Relaxed structures from a DFT study of an adatom of Mo on free-standing monolayer 2H-MoSe2

They can include metastable forms and reference structures, such as a clean host or a free molecule. Learned potentials proposed many of the starting structures, and made any amorphous part.

A slab (Mo37Se72, charge +2, net moment 4 μB), relaxed in r2SCAN+rVV10:
109
Lattice="19.822 0 0 -9.911 17.1663 0 0 0 19" pbc="T T F"
Se 3.303 1.909 7.048
Se 6.603 1.912 7.016
Se 9.907 1.911 7
Se 13.211 1.913 7.012
Se 16.51 1.912 7.03
Se -1.657 4.749 7.041
Se 1.656 4.745 7.047
Se 4.957 4.765 7.02
Se 8.256 4.77 7.001
Se 11.556 4.772 6.998
Se 14.86 4.768 7.012
Se -3.305 7.625 7.005
Se 0.003 7.612 7.018
Se 3.307 7.622 7.013
Se 6.608 7.629 7.007
Se 9.908 7.631 7.001
Se 13.21 7.63 7
Se -4.958 10.491 7.003
Se -1.65 10.485 7.003
Se 1.658 10.487 7.008
Se 4.963 10.491 7.013
Se 8.263 10.491 7.02
Se 11.557 10.492 7.016
Se -6.619 13.354 7.03
Se -3.311 13.355 7.009
Se 0.005 13.352 7.003
Se 3.32 13.357 7.018
Se 6.629 13.359 7.047
Se 9.909 13.351 7.048
Se -4.964 16.221 7.03
Se -1.654 16.215 7.003
Se 1.654 16.216 7.005
Se 4.969 16.226 7.04
Se 0.001 1.891 7.106
Se -8.276 16.222 7.096
Se 8.273 16.219 7.106
Mo 3.325 0.014 8.717
Mo 6.617 0.003 8.674
Mo 9.909 0.003 8.66
Mo 13.203 0.008 8.676
Mo 16.502 0.045 8.72
Mo 1.681 2.856 8.735
Mo 4.965 2.866 8.693
Mo 8.262 2.866 8.664
Mo 11.554 2.869 8.661
Mo 14.853 2.869 8.686
Mo 18.124 2.852 8.721
Mo -0.001 5.713 8.693
Mo 3.313 5.725 8.685
Mo 6.613 5.724 8.669
Mo 9.907 5.724 8.66
Mo 13.204 5.725 8.661
Mo 16.505 5.728 8.676
Mo -1.653 8.578 8.665
Mo 1.656 8.579 8.67
Mo 4.959 8.581 8.669
Mo 8.26 8.577 8.669
Mo 11.56 8.578 8.664
Mo 14.863 8.582 8.66
Mo -3.304 11.441 8.661
Mo 0.002 11.443 8.66
Mo 3.309 11.443 8.67
Mo 6.609 11.435 8.685
Mo 9.911 11.433 8.693
Mo 13.217 11.434 8.674
Mo -4.957 14.306 8.681
Mo -1.65 14.306 8.661
Mo 1.655 14.309 8.665
Mo 4.962 14.311 8.693
Mo 8.278 14.282 8.735
Mo 11.562 14.28 8.717
Mo 19.818 0.002 8.768
Se 6.631 1.91 10.335
Se 9.909 1.91 10.321
Se 13.186 1.918 10.332
Se -1.679 4.798 10.349
Se 4.975 4.782 10.342
Se 8.265 4.771 10.325
Se 11.553 4.774 10.321
Se 14.843 4.788 10.332
Se -3.311 7.64 10.326
Se -0.001 7.638 10.333
Se 3.309 7.639 10.334
Se 6.61 7.628 10.329
Se 9.912 7.623 10.325
Se 13.212 7.629 10.321
Se -4.946 10.481 10.324
Se -1.65 10.49 10.319
Se 1.65 10.491 10.323
Se 4.95 10.48 10.334
Se 8.256 10.467 10.341
Se 11.573 10.468 10.335
Se -6.581 13.319 10.348
Se -3.292 13.345 10.324
Se 3.295 13.348 10.333
Se 0.001 13.35 10.319
Se -4.914 16.206 10.348
Se -1.64 16.209 10.324
Se 1.638 16.213 10.326
Se 4.916 16.221 10.349
Se 3.349 1.918 10.378
Se 16.466 1.937 10.383
Se -0.016 2.004 10.417
Se 1.671 4.801 10.357
Se 6.588 13.319 10.357
Se 9.925 13.307 10.378
Se -8.174 16.164 10.396
Se 8.169 16.179 10.411
Mo 19.769 0.029 12.002

A slab (Mo37Se72, charge +2), relaxed in r2SCAN+rVV10:
109
Lattice="19.822 0 0 -9.911 17.1663 0 0 0 19" pbc="T T F"
Se 0 2.038 7.493
Se -1.632 16.198 7.544
Se 1.634 16.198 7.544
Se 3.33 1.87 7.647
Se 6.619 1.941 7.579
Se 9.912 1.941 7.565
Se 13.204 1.941 7.58
Se 16.493 1.87 7.648
Se 4.966 4.779 7.637
Se 8.267 4.818 7.614
Se 11.557 4.818 7.614
Se 14.857 4.779 7.637
Se -3.316 7.614 7.65
Se 0.001 7.591 7.643
Se 3.318 7.614 7.65
Se -1.659 10.455 7.623
Se 1.66 10.455 7.623
Se -3.306 13.322 7.608
Se 0.001 13.316 7.58
Se 3.307 13.323 7.608
Se -8.126 16.144 7.62
Se 8.127 16.145 7.621
Se -4.92 16.205 7.634
Se 4.921 16.205 7.634
Se -1.668 4.741 7.654
Se 1.669 4.741 7.654
Se 6.631 7.665 7.664
Se 9.912 7.686 7.673
Se 13.192 7.665 7.664
Se -4.981 10.488 7.666
Se 4.982 10.489 7.666
Se 8.306 10.551 7.728
Se 11.517 10.551 7.728
Se -6.621 13.357 7.705
Se 6.622 13.357 7.706
Se 9.911 13.445 7.852
Mo 9.912 17.162 8.956
Mo 6.682 0.019 9.222
Mo 9.912 0.006 9.204
Mo 13.141 0.019 9.222
Mo 8.271 2.885 9.242
Mo 11.552 2.885 9.242
Mo -1.637 14.3 9.233
Mo 1.638 14.3 9.233
Mo 1.678 2.797 9.288
Mo 18.145 2.797 9.288
Mo 4.981 2.857 9.281
Mo 14.842 2.857 9.282
Mo 0.001 5.681 9.303
Mo 3.314 5.705 9.307
Mo 6.621 5.735 9.296
Mo 9.912 5.748 9.294
Mo 13.202 5.735 9.297
Mo 16.509 5.705 9.308
Mo -1.651 8.557 9.297
Mo 1.652 8.557 9.297
Mo 4.959 8.577 9.319
Mo 14.864 8.577 9.319
Mo -3.292 11.432 9.29
Mo 0.001 11.423 9.264
Mo 3.293 11.432 9.29
Mo -4.908 14.296 9.303
Mo 4.91 14.296 9.304
Mo -6.542 17.135 9.346
Mo 6.543 17.135 9.346
Mo 8.267 8.612 9.353
Mo 11.556 8.612 9.353
Mo -6.608 11.45 9.357
Mo 6.609 11.45 9.357
Mo 9.912 11.507 9.433
Mo -8.147 14.38 9.465
Mo 8.148 14.38 9.465
Se 0.001 1.69 10.889
Se 6.657 1.912 10.91
Se 9.911 1.906 10.884
Se 13.165 1.912 10.911
Se -1.655 4.715 10.948
Se 1.657 4.715 10.948
Se 8.27 4.763 10.938
Se 11.552 4.764 10.938
Se -1.635 10.476 10.942
Se 1.637 10.475 10.942
Se -3.239 13.344 10.936
Se 0.001 13.348 10.9
Se 3.24 13.344 10.936
Se -4.761 16.228 10.918
Se -1.602 16.215 10.883
Se 1.603 16.215 10.883
Se 4.762 16.228 10.919
Se 3.346 1.912 10.959
Se 16.477 1.912 10.959
Se 4.978 4.759 10.953
Se 14.845 4.759 10.954
Se -3.296 7.611 10.967
Se 0.001 7.598 10.956
Se 3.298 7.611 10.967
Se 6.604 7.622 10.981
Se 9.912 7.623 10.995
Se 13.219 7.622 10.981
Se -4.92 10.478 10.979
Se 4.921 10.478 10.979
Se 8.247 10.501 11.043
Se 11.576 10.501 11.043
Se -6.492 13.313 11.032
Se 6.494 13.313 11.032
Mo 9.912 16.209 11.063
Se 9.912 13.515 11.162
Se -7.58 16.083 11.507
Se 7.582 16.084 11.507

A slab (Mo37Se72, charge +2, net moment 2 μB), relaxed in r2SCAN+rVV10:
109
Lattice="19.822 0 0 -9.911 17.1663 0 0 0 19" pbc="T T F"
Se 0.001 1.891 7.148
Se 3.305 1.915 7.094
Se 6.606 1.915 7.072
Se 9.909 1.912 7.058
Se 13.213 1.914 7.068
Se 16.51 1.916 7.08
Se -1.654 4.75 7.098
Se 1.656 4.746 7.106
Se 4.958 4.767 7.079
Se 8.259 4.773 7.061
Se 11.559 4.773 7.058
Se 14.862 4.769 7.071
Se -3.304 7.624 7.068
Se 0.002 7.61 7.082
Se 3.306 7.622 7.075
Se 6.61 7.63 7.068
Se 9.91 7.632 7.063
Se 13.211 7.631 7.063
Se -4.959 10.489 7.067
Se -1.652 10.485 7.067
Se 1.657 10.485 7.07
Se 4.963 10.491 7.074
Se 8.264 10.493 7.083
Se 11.556 10.492 7.08
Se -6.624 13.353 7.095
Se -3.314 13.355 7.071
Se 0.003 13.351 7.063
Se 3.319 13.356 7.077
Se 6.629 13.357 7.104
Se 9.909 13.352 7.107
Se -8.265 16.215 7.141
Se -4.961 16.224 7.088
Se -1.652 16.215 7.061
Se 1.653 16.215 7.061
Se 4.964 16.223 7.089
Se 8.27 16.217 7.145
Mo 6.62 0.007 8.73
Mo 9.912 0.004 8.718
Mo 13.204 0.008 8.729
Mo 4.965 2.867 8.75
Mo 8.264 2.867 8.722
Mo 11.557 2.868 8.72
Mo 14.855 2.868 8.742
Mo 3.314 5.723 8.744
Mo 6.614 5.724 8.728
Mo 9.911 5.724 8.72
Mo 13.207 5.724 8.723
Mo 16.507 5.724 8.736
Mo -1.653 8.577 8.729
Mo 1.655 8.578 8.732
Mo 4.959 8.58 8.731
Mo 8.262 8.579 8.731
Mo 11.561 8.578 8.728
Mo 14.864 8.58 8.724
Mo -3.306 11.442 8.725
Mo 0.001 11.443 8.722
Mo 3.308 11.443 8.73
Mo 6.61 11.435 8.745
Mo 13.215 11.432 8.738
Mo -4.961 14.309 8.742
Mo -1.651 14.308 8.721
Mo 1.654 14.309 8.723
Mo 4.965 14.311 8.748
Mo 3.325 0.035 8.767
Mo 16.503 0.047 8.762
Mo 1.683 2.844 8.788
Mo 18.128 2.842 8.773
Mo 0 5.707 8.754
Mo 9.912 11.436 8.757
Mo 8.278 14.287 8.793
Mo 11.551 14.279 8.782
Mo -9.909 17.164 8.794
Se 3.348 1.925 10.438
Se 6.633 1.912 10.392
Se 9.912 1.91 10.379
Se 13.19 1.915 10.389
Se 16.471 1.931 10.433
Se -1.676 4.786 10.406
Se 1.671 4.79 10.414
Se 4.975 4.782 10.4
Se 8.267 4.771 10.384
Se 11.556 4.771 10.381
Se 14.846 4.783 10.392
Se -3.309 7.636 10.389
Se -0.001 7.633 10.395
Se 3.309 7.637 10.395
Se 6.611 7.627 10.389
Se 9.912 7.621 10.386
Se 13.213 7.627 10.384
Se -4.946 10.479 10.388
Se -1.65 10.49 10.382
Se 1.65 10.491 10.385
Se 4.949 10.481 10.394
Se 8.255 10.468 10.403
Se 11.572 10.467 10.4
Se -6.583 13.318 10.408
Se -3.295 13.349 10.385
Se 6.588 13.323 10.415
Se 9.915 13.311 10.443
Se 0.001 13.351 10.379
Se 3.297 13.351 10.39
Se -8.179 16.183 10.441
Se -4.915 16.215 10.399
Se -1.638 16.212 10.382
Se 1.641 16.214 10.383
Se 4.921 16.224 10.398
Se -0.014 1.971 10.484
Se 8.183 16.201 10.459
Mo 9.906 17.16 11.942

A slab (Mo37Se72, net moment 6 μB), relaxed in r2SCAN+rVV10:
109
Lattice="19.822 0 0 -9.911 17.1663 0 0 0 19" pbc="T T F"
Se 0.001 1.893 6.935
Se 3.306 1.907 6.903
Se 6.609 1.907 6.894
Se 9.913 1.907 6.892
Se 13.216 1.908 6.894
Se 16.518 1.909 6.904
Se -1.653 4.763 6.901
Se 1.653 4.762 6.9
Se 4.957 4.767 6.893
Se 8.26 4.767 6.89
Se 11.563 4.768 6.891
Se 14.866 4.769 6.894
Se -3.304 7.63 6.893
Se -0.001 7.626 6.896
Se 3.303 7.629 6.892
Se 6.607 7.628 6.89
Se 9.911 7.628 6.89
Se 13.214 7.629 6.891
Se -4.956 10.491 6.893
Se -1.652 10.491 6.894
Se 1.651 10.491 6.893
Se 4.955 10.49 6.892
Se 8.259 10.488 6.892
Se 11.562 10.488 6.893
Se 9.911 13.349 6.902
Se -6.613 13.353 6.9
Se -3.306 13.353 6.896
Se 0.001 13.352 6.894
Se 3.307 13.354 6.896
Se 6.613 13.353 6.9
Se -8.27 16.218 6.935
Se -4.959 16.216 6.901
Se -1.651 16.212 6.893
Se 1.654 16.213 6.893
Se 4.962 16.217 6.901
Se 8.272 16.219 6.935
Mo 9.912 0 8.55
Mo 8.262 2.861 8.549
Mo 11.562 2.862 8.55
Mo 6.61 5.722 8.548
Mo 9.911 5.721 8.548
Mo 13.213 5.723 8.549
Mo -4.957 8.583 8.549
Mo 4.956 8.582 8.548
Mo 8.259 8.58 8.548
Mo 11.562 8.58 8.549
Mo 0.001 -0.001 8.607
Mo 3.316 0.009 8.566
Mo 6.612 0 8.553
Mo 13.212 0.001 8.553
Mo 16.509 0.01 8.566
Mo 1.667 2.865 8.566
Mo 4.963 2.864 8.553
Mo 14.861 2.865 8.555
Mo 18.158 2.866 8.567
Mo -3.307 5.726 8.552
Mo 0.001 5.721 8.557
Mo 3.307 5.724 8.551
Mo -1.652 8.584 8.551
Mo 1.652 8.583 8.55
Mo -3.304 11.444 8.551
Mo 0 11.444 8.551
Mo 3.303 11.444 8.55
Mo 6.606 11.439 8.551
Mo 9.91 11.435 8.553
Mo 13.215 11.439 8.552
Mo -4.956 14.305 8.557
Mo -1.651 14.305 8.551
Mo 1.653 14.306 8.551
Mo 4.957 14.305 8.557
Mo 8.262 14.29 8.566
Mo 11.56 14.289 8.566
Se 3.323 1.916 10.226
Se 6.615 1.909 10.209
Se 9.912 1.908 10.207
Se 13.209 1.91 10.21
Se 16.502 1.917 10.227
Se -1.658 4.784 10.217
Se 1.659 4.783 10.216
Se 4.962 4.773 10.208
Se 8.261 4.769 10.206
Se 11.562 4.769 10.206
Se 14.861 4.774 10.21
Se -3.306 7.633 10.208
Se 0 7.632 10.209
Se 3.305 7.632 10.207
Se 6.608 7.628 10.205
Se 9.91 7.627 10.205
Se 13.213 7.629 10.207
Se -4.954 10.488 10.208
Se -1.652 10.491 10.208
Se 1.652 10.49 10.208
Se 4.954 10.487 10.207
Se 8.257 10.482 10.208
Se 11.563 10.482 10.209
Se -6.598 13.337 10.217
Se 3.302 13.35 10.209
Se 6.598 13.337 10.216
Se 9.911 13.33 10.226
Se -3.301 13.35 10.21
Se 0.001 13.351 10.209
Se -4.939 16.21 10.217
Se -1.647 16.212 10.209
Se 1.65 16.213 10.209
Se 4.941 16.211 10.216
Se 0.001 1.959 10.264
Se -8.213 16.185 10.262
Se 8.215 16.185 10.262
Mo -9.909 17.164 12.11

A slab (Mo37Se72, net moment 6 μB), relaxed in r2SCAN+rVV10:
109
Lattice="19.822 0 0 -9.911 17.1663 0 0 0 19" pbc="T T F"
Se -0.004 1.905 6.812
Se 3.307 1.907 6.787
Se 6.61 1.906 6.785
Se 9.912 1.906 6.788
Se 13.214 1.907 6.791
Se 16.524 1.906 6.815
Se -1.652 4.759 6.806
Se 1.653 4.771 6.788
Se 4.957 4.769 6.786
Se 8.261 4.768 6.786
Se 11.563 4.768 6.789
Se 14.866 4.771 6.792
Se -3.303 7.625 6.795
Se -0.002 7.625 6.794
Se 3.303 7.631 6.786
Se 6.608 7.629 6.785
Se 9.912 7.628 6.786
Se 13.215 7.63 6.788
Se -4.955 10.49 6.789
Se -1.652 10.489 6.79
Se 1.651 10.491 6.789
Se 4.954 10.49 6.786
Se 8.259 10.489 6.785
Se 11.565 10.488 6.786
Se 6.606 13.349 6.787
Se 9.913 13.349 6.787
Se -6.61 13.354 6.791
Se -3.304 13.352 6.789
Se 0.002 13.352 6.79
Se 3.308 13.355 6.793
Se -8.267 16.217 6.802
Se -4.959 16.213 6.791
Se -1.65 16.212 6.788
Se 1.658 16.214 6.794
Se 4.965 16.218 6.806
Se 8.26 16.218 6.811
Mo 6.608 0 8.445
Mo 9.911 0 8.447
Mo 1.665 2.869 8.44
Mo 4.961 2.861 8.443
Mo 8.26 2.861 8.444
Mo 11.56 2.861 8.447
Mo 14.854 2.868 8.445
Mo 3.307 5.726 8.444
Mo 6.609 5.723 8.443
Mo 9.91 5.722 8.444
Mo 13.213 5.726 8.448
Mo -4.956 8.583 8.448
Mo -1.652 8.583 8.45
Mo 1.653 8.584 8.446
Mo 4.956 8.583 8.443
Mo 8.259 8.581 8.443
Mo 11.563 8.583 8.444
Mo -6.608 11.443 8.445
Mo -3.303 11.444 8.446
Mo 0 11.444 8.446
Mo 3.304 11.444 8.446
Mo 6.606 11.44 8.443
Mo 9.913 11.439 8.443
Mo -4.955 14.305 8.447
Mo -1.651 14.305 8.446
Mo 1.653 14.306 8.449
Mo 8.26 14.29 8.44
Mo 0.001 0 8.473
Mo 3.303 0.003 8.452
Mo 13.217 0.003 8.455
Mo 16.52 -0.001 8.475
Mo -1.65 2.861 8.476
Mo 0.003 5.72 8.455
Mo 16.516 5.72 8.457
Mo 4.96 14.304 8.453
Mo 11.56 14.304 8.452
Se 0.011 1.912 10.141
Se 3.314 1.912 10.105
Se 6.61 1.908 10.102
Se 9.909 1.908 10.104
Se 13.206 1.912 10.11
Se 16.512 1.911 10.143
Se -1.651 4.78 10.123
Se 1.662 4.774 10.107
Se 4.959 4.77 10.099
Se 8.259 4.769 10.101
Se 11.56 4.77 10.103
Se 14.858 4.774 10.111
Se -3.305 7.632 10.108
Se 0.002 7.632 10.107
Se 3.306 7.631 10.102
Se 6.608 7.629 10.1
Se 9.91 7.629 10.101
Se 13.212 7.632 10.105
Se -4.956 10.491 10.103
Se -1.652 10.492 10.105
Se 1.652 10.491 10.103
Se 4.956 10.488 10.102
Se 8.26 10.487 10.099
Se 11.563 10.488 10.102
Se -6.606 13.349 10.104
Se 3.304 13.349 10.105
Se 6.608 13.34 10.106
Se 9.912 13.34 10.105
Se -3.303 13.351 10.103
Se 0 13.351 10.104
Se -8.249 16.206 10.119
Se -4.953 16.213 10.104
Se -1.652 16.213 10.102
Se 1.65 16.213 10.106
Se 4.948 16.206 10.121
Se 8.261 16.201 10.141
Mo 18.184 0.944 12.215

A slab (Mo37Se72, net moment 4 μB), relaxed in r2SCAN+rVV10:
109
Lattice="19.822 0 0 -9.911 17.1663 0 0 0 19" pbc="T T F"
Se 6.606 1.909 7.129
Se 9.917 1.909 7.12
Se 13.228 1.908 7.146
Se 4.957 4.765 7.129
Se 8.264 4.77 7.119
Se 11.569 4.769 7.128
Se -3.306 7.623 7.134
Se -0.005 7.618 7.133
Se 3.303 7.629 7.119
Se 6.613 7.632 7.12
Se 9.915 7.634 7.128
Se 13.215 7.629 7.134
Se -4.962 10.491 7.134
Se -1.657 10.487 7.124
Se 1.65 10.489 7.119
Se 4.958 10.494 7.124
Se 8.267 10.5 7.146
Se -0.001 13.35 7.119
Se -3.316 13.352 7.134
Se 3.313 13.356 7.134
Se -1.652 16.211 7.12
Se 1.657 16.212 7.124
Se 3.3 1.904 7.163
Se 16.524 1.892 7.199
Se -1.656 4.746 7.169
Se 1.649 4.759 7.151
Se 14.872 4.757 7.152
Se 11.557 10.499 7.152
Se -6.628 13.358 7.17
Se 6.623 13.366 7.174
Se 9.902 13.363 7.199
Se -4.965 16.214 7.151
Se 4.977 16.218 7.174
Se -0.005 1.874 7.265
Se -8.291 16.224 7.266
Se 8.305 16.238 7.313
Mo 3.345 0.018 8.84
Mo 6.621 0 8.788
Mo 9.91 -0.001 8.776
Mo 1.689 2.887 8.84
Mo 4.967 2.867 8.8
Mo 8.265 2.863 8.777
Mo 11.56 2.862 8.787
Mo 14.859 2.862 8.828
Mo -3.307 5.732 8.807
Mo 0.002 5.726 8.809
Mo 3.312 5.733 8.788
Mo 6.613 5.725 8.777
Mo 9.913 5.722 8.78
Mo 13.213 5.723 8.794
Mo -4.955 8.583 8.791
Mo -1.654 8.584 8.787
Mo 1.651 8.584 8.779
Mo 4.955 8.582 8.776
Mo 8.26 8.579 8.787
Mo 11.563 8.58 8.794
Mo -6.6 11.436 8.808
Mo -3.303 11.441 8.787
Mo -0.002 11.442 8.776
Mo 3.299 11.44 8.781
Mo 6.598 11.43 8.8
Mo 9.909 11.436 8.828
Mo -4.951 14.304 8.81
Mo -1.651 14.303 8.779
Mo 1.646 14.302 8.781
Mo 4.945 14.298 8.821
Mo 3.287 17.164 8.8
Mo 16.478 0.01 8.883
Mo 18.137 2.875 8.862
Mo 8.249 14.263 8.883
Mo 11.558 14.268 8.862
Mo 0.03 0.018 8.975
Se 6.628 1.912 10.444
Se 9.908 1.905 10.436
Se 4.97 4.783 10.443
Se 8.263 4.77 10.435
Se 11.556 4.769 10.444
Se 0.002 7.645 10.448
Se 3.308 7.641 10.438
Se 6.605 7.627 10.436
Se 9.909 7.622 10.444
Se 13.215 7.629 10.449
Se -1.648 10.492 10.44
Se 1.646 10.489 10.436
Se 4.94 10.475 10.443
Se -3.288 13.345 10.448
Se -0.003 13.346 10.436
Se -1.639 16.209 10.438
Se 1.631 16.205 10.443
Se 3.344 1.93 10.487
Se 13.19 1.907 10.461
Se 16.485 1.929 10.523
Se -1.664 4.813 10.483
Se 1.677 4.816 10.469
Se 14.855 4.785 10.465
Se -3.305 7.644 10.454
Se -4.943 10.481 10.454
Se 8.247 10.467 10.461
Se 11.572 10.471 10.465
Se -6.575 13.318 10.483
Se 3.279 13.337 10.451
Se 6.56 13.294 10.49
Se 9.913 13.31 10.522
Se -4.901 16.209 10.47
Se 4.883 16.199 10.49
Se 0.03 2.06 10.574
Se -8.113 16.161 10.575
Se 7.984 16.052 10.732
Mo 9.825 17.117 11.881

A slab (Mo37Se72, net moment 2 μB), relaxed in r2SCAN+rVV10:
109
Lattice="19.822 0 0 -9.911 17.1663 0 0 0 19" pbc="T T F"
Se 0 2.093 7.491
Se 6.617 1.938 7.617
Se 9.912 1.94 7.601
Se 13.207 1.938 7.618
Se 8.267 4.819 7.648
Se 11.557 4.819 7.648
Se -3.296 13.317 7.645
Se 0.001 13.31 7.612
Se 3.298 13.317 7.645
Se -1.632 16.194 7.581
Se 1.634 16.194 7.581
Se 3.331 1.867 7.682
Se 16.492 1.867 7.683
Se -1.672 4.756 7.68
Se 1.673 4.756 7.68
Se 4.966 4.785 7.665
Se 14.857 4.785 7.666
Se -3.313 7.618 7.677
Se 0 7.596 7.668
Se 3.314 7.618 7.677
Se 6.63 7.671 7.697
Se 9.912 7.694 7.71
Se 13.193 7.671 7.698
Se -4.969 10.484 7.699
Se -1.655 10.453 7.654
Se 1.656 10.453 7.654
Se 4.97 10.484 7.699
Se -6.598 13.342 7.744
Se 6.599 13.342 7.744
Se -8.131 16.143 7.708
Se 8.133 16.143 7.708
Se -4.918 16.193 7.677
Se 4.919 16.194 7.677
Se 8.301 10.565 7.771
Se 11.523 10.565 7.771
Se 9.912 13.485 7.925
Mo 0.001 0.074 8.996
Mo 9.912 0.004 9.238
Mo 6.685 0.013 9.258
Mo 13.139 0.013 9.259
Mo 1.672 2.816 9.306
Mo 18.151 2.816 9.307
Mo 4.979 2.868 9.31
Mo 8.27 2.886 9.274
Mo 11.553 2.886 9.275
Mo 14.844 2.868 9.311
Mo 0.001 5.693 9.327
Mo 3.316 5.716 9.334
Mo 6.619 5.74 9.326
Mo 13.204 5.739 9.327
Mo 16.507 5.716 9.335
Mo 9.912 5.751 9.325
Mo -4.948 8.575 9.35
Mo -1.647 8.557 9.326
Mo 1.648 8.557 9.326
Mo 4.949 8.575 9.349
Mo -3.28 11.425 9.324
Mo 0.001 11.419 9.297
Mo 3.281 11.424 9.323
Mo -4.887 14.277 9.349
Mo -1.629 14.292 9.268
Mo 1.63 14.292 9.268
Mo 4.888 14.277 9.349
Mo 8.263 8.618 9.385
Mo 11.56 8.618 9.385
Mo -6.58 11.439 9.396
Mo 6.581 11.439 9.396
Mo -6.508 17.148 9.395
Mo 6.509 17.148 9.395
Mo 9.912 11.515 9.472
Mo -8.074 14.332 9.527
Mo 8.075 14.331 9.527
Se 0.001 1.742 10.934
Se 6.651 1.914 10.937
Se 9.911 1.906 10.914
Se 13.172 1.913 10.938
Se 0.001 13.341 10.935
Se -1.6 16.211 10.915
Se 1.601 16.211 10.915
Se 3.344 1.924 10.987
Se 16.479 1.923 10.988
Se -1.656 4.724 10.971
Se 1.658 4.724 10.97
Se 4.976 4.765 10.98
Se 8.269 4.767 10.966
Se 11.554 4.767 10.966
Se 14.847 4.765 10.981
Se -3.291 7.611 10.998
Se 0.001 7.598 10.986
Se 3.292 7.611 10.997
Se 6.602 7.627 11.009
Se 9.911 7.631 11.022
Se 13.221 7.627 11.009
Se -4.903 10.465 11.014
Se -1.629 10.469 10.975
Se 1.631 10.469 10.974
Se 4.904 10.465 11.014
Se -3.22 13.334 10.975
Se 3.221 13.334 10.974
Se -4.752 16.221 10.962
Se 4.753 16.22 10.962
Mo 9.911 16.251 11.041
Se 8.242 10.508 11.075
Se 11.581 10.508 11.076
Se -6.442 13.28 11.097
Se 6.443 13.28 11.097
Se 9.912 13.51 11.167
Se -7.578 16.051 11.509
Se 7.579 16.05 11.508

A slab (Mo37Se72, charge +1, net moment 5 μB), relaxed in r2SCAN+rVV10:
109
Lattice="19.822 0 0 -9.911 17.1663 0 0 0 19" pbc="T T F"
Se 3.305 1.907 7.026
Se 6.607 1.91 7.004
Se 9.912 1.909 6.996
Se 13.217 1.91 7.005
Se 16.519 1.908 7.027
Se -1.655 4.759 7.016
Se 1.655 4.759 7.016
Se 4.959 4.765 7.004
Se 8.261 4.768 6.995
Se 11.563 4.768 6.995
Se 14.865 4.766 7.005
Se -3.305 7.628 6.996
Se 0 7.622 7.001
Se 3.305 7.627 6.996
Se 6.61 7.627 6.995
Se 9.911 7.627 6.995
Se 13.212 7.628 6.995
Se -4.958 10.49 6.997
Se -1.653 10.49 6.995
Se 1.653 10.49 6.994
Se 4.958 10.49 6.996
Se 8.263 10.489 7.004
Se 11.559 10.489 7.004
Se 9.911 13.35 7.026
Se -6.617 13.353 7.016
Se -3.31 13.355 7.002
Se 0 13.353 6.995
Se 3.311 13.356 7.002
Se 6.617 13.353 7.015
Se -4.962 16.219 7.016
Se -1.652 16.214 6.997
Se 1.654 16.215 6.997
Se 4.964 16.22 7.017
Se 0.001 1.886 7.087
Se -8.277 16.222 7.087
Se 8.279 16.223 7.088
Mo 3.327 0.012 8.698
Mo 6.616 0.002 8.663
Mo 9.912 0.002 8.654
Mo 13.208 0.002 8.663
Mo 16.497 0.013 8.699
Mo 1.676 2.874 8.697
Mo 4.964 2.865 8.673
Mo 8.263 2.863 8.656
Mo 11.561 2.864 8.656
Mo 14.86 2.866 8.674
Mo 18.148 2.874 8.698
Mo 0.001 5.72 8.669
Mo 3.311 5.727 8.662
Mo 6.612 5.722 8.656
Mo 9.912 5.721 8.653
Mo 13.211 5.723 8.656
Mo 16.512 5.728 8.662
Mo -1.654 8.583 8.654
Mo 1.654 8.583 8.654
Mo 4.958 8.581 8.653
Mo 8.26 8.578 8.656
Mo 11.561 8.578 8.656
Mo 14.864 8.582 8.653
Mo -3.305 11.443 8.655
Mo 0 11.444 8.652
Mo 3.305 11.443 8.654
Mo 6.606 11.435 8.662
Mo 9.91 11.434 8.673
Mo 13.216 11.435 8.663
Mo -4.957 14.305 8.67
Mo -1.651 14.306 8.655
Mo 1.652 14.307 8.655
Mo 4.958 14.305 8.67
Mo 8.259 14.278 8.697
Mo 11.563 14.278 8.697
Mo 0.001 -0.001 8.771
Se 3.332 1.922 10.35
Se 6.624 1.91 10.322
Se 9.912 1.908 10.313
Se 13.2 1.911 10.322
Se -1.667 4.802 10.334
Se 1.668 4.801 10.333
Se 4.967 4.78 10.321
Se 8.264 4.77 10.313
Se 11.56 4.77 10.314
Se 14.856 4.781 10.321
Se -3.308 7.638 10.315
Se 0 7.638 10.315
Se 3.308 7.637 10.314
Se 6.609 7.628 10.312
Se 9.911 7.624 10.313
Se 13.213 7.629 10.313
Se -4.951 10.483 10.315
Se -1.651 10.491 10.311
Se 1.651 10.491 10.311
Se 4.95 10.482 10.314
Se 8.254 10.473 10.321
Se 11.567 10.474 10.321
Se -6.586 13.321 10.334
Se -3.296 13.347 10.316
Se 3.297 13.347 10.316
Se 6.587 13.321 10.334
Se 9.911 13.32 10.349
Se 0 13.35 10.311
Se -4.919 16.208 10.334
Se -1.642 16.211 10.315
Se 1.643 16.211 10.315
Se 4.921 16.209 10.334
Se 16.493 1.923 10.35
Se 0.001 2.017 10.388
Se -8.164 16.156 10.388
Se 8.166 16.156 10.388
Mo 0.003 0 12.006
